Relaxed structures: Pm-3m ZrIr3(110) on F-43m Li2AgSb(110)

3 cells of ZrIr3(110) on 2 of Li2AgSb(110), with [1-11] along [001]; the film is strained by −3.6% and −3.6% in the plane and +2.5% along its normal. The learned potential PET-MAD placed the film on the substrate, for up to three pairs of terminations. DFT then relaxed up to 6 Å on each side of the interface, with the rest of the substrate held and the rest of the film rigid, and the same atoms of each slab alone.

The interface (20 Ag, 45 Ir, 40 Li, 20 Sb and 15 Zr atoms), relaxed in r2SCAN+rVV10:
140
Lattice="0 6.583 0 -9.3098 0 0 0 0 50.4" pbc="T T F"
Sb -9.309 4.939 7.226
Sb -4.654 4.939 7.226
Li -6.981 3.525 7.323
Li -2.326 3.525 7.323
Li -9.307 1.508 7.558
Li -4.652 1.508 7.558
Ag -6.98 6.361 7.657
Ag -2.325 6.361 7.657
Sb -6.984 1.697 9.645
Sb -2.329 1.697 9.645
Ag -4.655 3.368 9.653
Ag 0 3.368 9.653
Li -9.306 6.456 9.676
Li -4.651 6.456 9.676
Li -6.982 4.828 9.814
Li -2.327 4.828 9.814
Ag -6.982 0 12.014
Ag -2.327 0 12.014
Li -4.655 1.646 12.014
Li 0 1.646 12.014
Li -6.982 3.292 12.014
Li -2.327 3.292 12.014
Sb -4.655 4.937 12.014
Sb 0 4.937 12.014
Li -4.655 0 14.341
Li 0 0 14.341
Sb -6.982 1.646 14.341
Sb -2.327 1.646 14.341
Ag -4.655 3.292 14.341
Ag 0 3.292 14.341
Li -6.982 4.937 14.341
Li -2.327 4.937 14.341
Ag -6.982 0 16.669
Ag -2.327 0 16.669
Li -4.655 1.646 16.669
Li 0 1.646 16.669
Li -6.982 3.292 16.669
Li -2.327 3.292 16.669
Sb -4.655 4.937 16.669
Sb 0 4.937 16.669
Li -4.655 0 18.996
Li 0 0 18.996
Sb -6.982 1.646 18.996
Sb -2.327 1.646 18.996
Ag -4.655 3.292 18.996
Ag 0 3.292 18.996
Li -6.982 4.937 18.996
Li -2.327 4.937 18.996
Ag -6.982 0 21.324
Ag -2.327 0 21.324
Li -4.655 1.646 21.324
Li 0 1.646 21.324
Li -6.982 3.292 21.324
Li -2.327 3.292 21.324
Sb -4.655 4.937 21.324
Sb 0 4.937 21.324
Li -4.655 0 23.651
Li 0 0 23.651
Sb -6.982 1.646 23.651
Sb -2.327 1.646 23.651
Ag -4.655 3.292 23.651
Ag 0 3.292 23.651
Li -6.982 4.937 23.651
Li -2.327 4.937 23.651
Sb -4.675 4.977 25.933
Ag -6.977 6.542 25.927
Ag -2.316 6.499 25.913
Li -4.652 1.526 25.957
Li -2.34 3.348 25.989
Sb -9.304 4.962 25.972
Li -0.044 1.502 26.056
Li -7.014 3.337 26.056
Ag -4.744 3.32 28.072
Ag -0.134 3.335 28.143
Sb -2.557 1.592 28.198
Sb -7.201 1.561 28.28
Li -4.868 6.463 28.623
Li -2.429 4.752 28.705
Li -0.376 0.1 29.04
Li -6.982 4.575 29.04
Ir -7.521 0.145 30.424
Ir -5.907 2.438 30.421
Ir -1.354 2.451 30.439
Ir -2.875 0.231 30.451
Ir -4.443 4.585 30.547
Ir -9.107 4.607 30.558
Ir -0.537 0.228 31.824
Zr -8.273 2.377 31.814
Ir -3.648 2.412 31.849
Ir -6.756 4.582 31.822
Zr -5.208 0.214 31.858
Zr -2.115 4.621 31.888
Ir -7.523 0.208 33.292
Ir -2.871 0.214 33.291
Ir -5.976 2.401 33.292
Ir -1.303 2.409 33.279
Ir -9.078 4.593 33.302
Ir -4.425 4.608 33.325
Ir -5.199 0.218 34.716
Zr -0.546 0.215 34.706
Ir -8.3 2.402 34.703
Zr -3.639 2.405 34.699
Zr -6.751 4.599 34.715
Ir -2.092 4.599 34.721
Ir -7.524 0.212 36.145
Ir -2.87 0.212 36.143
Ir -5.973 2.407 36.143
Ir -1.318 2.406 36.145
Ir -9.076 4.601 36.143
Ir -4.421 4.601 36.145
Zr -5.197 0.212 37.573
Ir -0.544 0.211 37.573
Zr -8.3 2.406 37.573
Ir -3.647 2.406 37.573
Ir -6.75 4.6 37.573
Zr -2.094 4.601 37.573
Ir -7.519 0.218 38.987
Ir -2.874 0.204 38.988
Ir -5.977 2.399 38.988
Ir -1.313 2.413 38.987
Ir -9.08 4.593 38.988
Ir -4.416 4.607 38.987
Zr -0.54 0.212 40.402
Zr -3.644 2.406 40.402
Zr -6.747 4.601 40.402
Ir -5.196 0.211 40.472
Ir -8.299 2.405 40.472
Ir -2.093 4.6 40.472
Ir -7.521 0.212 41.888
Ir -2.869 0.207 41.887
Ir -5.973 2.401 41.887
Ir -1.315 2.407 41.888
Ir -9.076 4.596 41.887
Ir -4.418 4.601 41.888
Ir -0.543 0.209 43.155
Ir -3.646 2.403 43.155
Ir -6.749 4.598 43.155
Zr -5.194 0.21 43.25
Zr -8.297 2.404 43.25
Zr -2.091 4.598 43.25

The strained slab of Pm-3m ZrIr3(110) alone (45 Ir and 15 Zr atoms), relaxed in r2SCAN+rVV10:
60
Lattice="0 6.583 0 -9.3098 0 0 0 0 25.92" pbc="T T F"
Ir -7.542 0.206 6.601
Ir -2.89 0.21 6.601
Ir -5.993 2.404 6.601
Ir -1.335 2.4 6.601
Ir -9.097 4.599 6.601
Ir -4.438 4.594 6.602
Zr -5.216 0.208 7.907
Ir -0.561 0.208 7.898
Zr -8.319 2.402 7.907
Ir -3.664 2.402 7.897
Ir -6.767 4.597 7.898
Zr -2.112 4.597 7.907
Ir -7.542 0.208 9.339
Ir -2.89 0.208 9.339
Ir -5.993 2.402 9.339
Ir -1.336 2.402 9.339
Ir -9.096 4.597 9.339
Ir -4.439 4.596 9.339
Ir -5.216 0.208 10.765
Zr -0.561 0.208 10.767
Ir -8.32 2.402 10.765
Zr -3.664 2.402 10.767
Zr -6.768 4.597 10.767
Ir -2.113 4.596 10.765
Ir -7.543 0.208 12.189
Ir -2.889 0.208 12.187
Ir -5.992 2.402 12.187
Ir -1.337 2.402 12.189
Ir -9.096 4.597 12.187
Ir -4.44 4.596 12.189
Zr -5.216 0.208 13.617
Ir -0.563 0.207 13.617
Zr -8.319 2.402 13.617
Ir -3.666 2.401 13.617
Ir -6.769 4.596 13.617
Zr -2.113 4.596 13.617
Ir -7.539 0.214 15.03
Ir -2.893 0.2 15.032
Ir -5.996 2.395 15.032
Ir -1.332 2.408 15.03
Ir -9.1 4.589 15.032
Ir -4.435 4.603 15.03
Zr -0.56 0.207 16.445
Zr -3.663 2.402 16.445
Zr -6.766 4.596 16.445
Ir -5.215 0.207 16.515
Ir -8.319 2.401 16.515
Ir -2.112 4.596 16.515
Ir -7.541 0.208 17.931
Ir -2.889 0.203 17.93
Ir -5.992 2.397 17.93
Ir -1.334 2.402 17.931
Ir -9.095 4.591 17.93
Ir -4.437 4.597 17.931
Ir -0.562 0.205 19.198
Ir -3.665 2.399 19.198
Ir -6.769 4.593 19.198
Zr -5.213 0.205 19.294
Zr -8.316 2.4 19.294
Zr -2.11 4.594 19.294

The interface (20 Ag, 45 Ir, 40 Li, 20 Sb and 15 Zr atoms), relaxed in r2SCAN+rVV10:
140
Lattice="0 6.583 0 -9.3098 0 0 0 0 50.4" pbc="T T F"
Sb -9.309 4.939 7.292
Sb -4.654 4.939 7.292
Li -6.981 3.525 7.389
Li -2.326 3.525 7.389
Li -9.307 1.508 7.623
Li -4.652 1.508 7.623
Ag -6.98 6.361 7.722
Ag -2.325 6.361 7.722
Sb -6.984 1.697 9.71
Sb -2.329 1.697 9.71
Ag -4.655 3.368 9.719
Ag 0 3.368 9.719
Li -9.306 6.456 9.742
Li -4.651 6.456 9.742
Li -6.982 4.828 9.88
Li -2.327 4.828 9.88
Ag -6.982 0 12.079
Ag -2.327 0 12.079
Li -4.655 1.646 12.079
Li 0 1.646 12.079
Li -6.982 3.292 12.079
Li -2.327 3.292 12.079
Sb -4.655 4.937 12.079
Sb 0 4.937 12.079
Li -4.655 0 14.407
Li 0 0 14.407
Sb -6.982 1.646 14.407
Sb -2.327 1.646 14.407
Ag -4.655 3.292 14.407
Ag 0 3.292 14.407
Li -6.982 4.937 14.407
Li -2.327 4.937 14.407
Ag -6.982 0 16.734
Ag -2.327 0 16.734
Li -4.655 1.646 16.734
Li 0 1.646 16.734
Li -6.982 3.292 16.734
Li -2.327 3.292 16.734
Sb -4.655 4.937 16.734
Sb 0 4.937 16.734
Li -4.655 0 19.062
Li 0 0 19.062
Sb -6.982 1.646 19.062
Sb -2.327 1.646 19.062
Ag -4.655 3.292 19.062
Ag 0 3.292 19.062
Li -6.982 4.937 19.062
Li -2.327 4.937 19.062
Ag -6.982 0 21.389
Ag -2.327 0 21.389
Li -4.655 1.646 21.389
Li 0 1.646 21.389
Li -6.982 3.292 21.389
Li -2.327 3.292 21.389
Sb -4.655 4.937 21.389
Sb 0 4.937 21.389
Li -4.655 0 23.716
Li 0 0 23.716
Sb -6.982 1.646 23.716
Sb -2.327 1.646 23.716
Ag -4.655 3.292 23.716
Ag 0 3.292 23.716
Li -6.982 4.937 23.716
Li -2.327 4.937 23.716
Li -7.386 3.042 25.893
Ag -7.029 0.023 26.046
Ag -2.588 0.185 26.003
Sb -4.733 4.849 26.047
Li -4.898 1.884 26.064
Sb -0.116 4.965 26.087
Li -2.29 3.105 26.201
Li -0.108 1.226 26.864
Li -7.127 4.496 27.826
Li -2.334 5.233 28.007
Li -4.587 0.035 28.086
Sb -6.82 1.636 28.56
Ag -0.47 3.631 28.636
Ag -4.918 3.744 28.629
Sb -2.256 1.295 28.731
Li -8.622 5.892 28.91
Ir -4.434 1.541 30.335
Ir -7.508 3.75 30.352
Ir -1.329 5.93 30.425
Zr -9.077 1.55 30.569
Zr -2.843 3.752 30.575
Zr -5.982 5.929 30.557
Ir -5.206 3.72 31.819
Ir -0.517 3.768 31.823
Ir -8.3 5.913 31.813
Ir -3.644 5.961 31.842
Ir -2.12 1.533 31.895
Ir -6.716 1.558 31.894
Ir -9.079 1.543 33.284
Zr -4.423 1.55 33.341
Zr -7.522 3.741 33.324
Ir -2.867 3.747 33.285
Ir -5.972 5.927 33.28
Zr -1.314 5.933 33.337
Ir -6.752 1.544 34.742
Ir -2.09 1.549 34.747
Ir -5.194 3.744 34.746
Ir -0.539 3.737 34.745
Ir -8.295 5.936 34.75
Ir -3.649 5.931 34.749
Zr -9.074 1.546 36.166
Ir -4.421 1.546 36.166
Ir -7.524 3.74 36.166
Zr -2.868 3.741 36.166
Zr -5.971 5.935 36.166
Ir -1.318 5.934 36.166
Ir -6.746 1.546 37.596
Ir -2.092 1.547 37.594
Ir -5.196 3.741 37.594
Ir -0.54 3.741 37.596
Ir -8.299 5.936 37.594
Ir -3.643 5.935 37.596
Ir -9.073 1.546 39.002
Zr -4.419 1.548 39.005
Zr -7.522 3.743 39.005
Ir -2.867 3.74 39.002
Ir -5.97 5.934 39.002
Zr -1.315 5.937 39.005
Ir -6.747 1.543 40.429
Ir -2.089 1.548 40.431
Ir -5.193 3.743 40.431
Ir -0.541 3.738 40.429
Ir -8.296 5.937 40.431
Ir -3.644 5.932 40.429
Zr -9.07 1.547 41.854
Ir -4.416 1.546 41.871
Ir -7.519 3.741 41.871
Zr -2.864 3.742 41.854
Zr -5.967 5.936 41.854
Ir -1.313 5.935 41.871
Ir -2.098 1.53 43.155
Ir -6.734 1.56 43.154
Ir -5.202 3.724 43.155
Ir -0.527 3.754 43.154
Ir -8.305 5.918 43.155
Ir -3.63 5.949 43.154

The strained slab of Pm-3m ZrIr3(110) alone (45 Ir and 15 Zr atoms), relaxed in r2SCAN+rVV10:
60
Lattice="0 6.583 0 -9.3098 0 0 0 0 25.92" pbc="T T F"
Zr -9.075 1.55 6.635
Zr -2.869 3.745 6.635
Zr -5.972 5.939 6.635
Ir -4.42 1.551 6.703
Ir -7.524 3.745 6.703
Ir -1.317 5.939 6.703
Ir -2.095 1.547 7.955
Ir -6.746 1.554 7.955
Ir -5.198 3.741 7.955
Ir -0.539 3.749 7.955
Ir -8.301 5.935 7.955
Ir -3.643 5.943 7.955
Ir -9.075 1.551 9.39
Ir -2.869 3.745 9.39
Ir -5.972 5.939 9.39
Zr -4.42 1.55 9.479
Zr -7.524 3.745 9.479
Zr -1.317 5.939 9.479
Ir -6.752 1.545 10.89
Ir -2.088 1.556 10.89
Ir -0.546 3.74 10.89
Ir -5.191 3.75 10.89
Ir -8.295 5.945 10.89
Ir -3.649 5.934 10.89
Zr -9.074 1.551 12.305
Ir -4.421 1.55 12.305
Ir -7.524 3.745 12.305
Zr -2.868 3.745 12.305
Zr -5.971 5.94 12.305
Ir -1.318 5.939 12.305
Ir -6.747 1.551 13.736
Ir -2.092 1.552 13.734
Ir -5.196 3.746 13.734
Ir -0.54 3.745 13.736
Ir -8.299 5.94 13.734
Ir -3.644 5.94 13.736
Ir -9.074 1.55 15.142
Zr -4.419 1.553 15.145
Zr -7.522 3.747 15.145
Ir -2.867 3.744 15.142
Ir -5.971 5.939 15.142
Zr -1.316 5.942 15.145
Ir -6.748 1.548 16.569
Ir -2.09 1.553 16.57
Ir -5.193 3.747 16.57
Ir -0.541 3.742 16.569
Ir -8.296 5.942 16.57
Ir -3.644 5.936 16.569
Zr -9.07 1.552 17.994
Ir -4.417 1.551 18.011
Ir -7.52 3.745 18.011
Zr -2.864 3.746 17.994
Zr -5.967 5.941 17.994
Ir -1.313 5.94 18.011
Ir -2.099 1.534 19.295
Ir -6.734 1.565 19.294
Ir -5.202 3.729 19.295
Ir -0.527 3.759 19.294
Ir -8.305 5.923 19.295
Ir -3.631 5.953 19.294
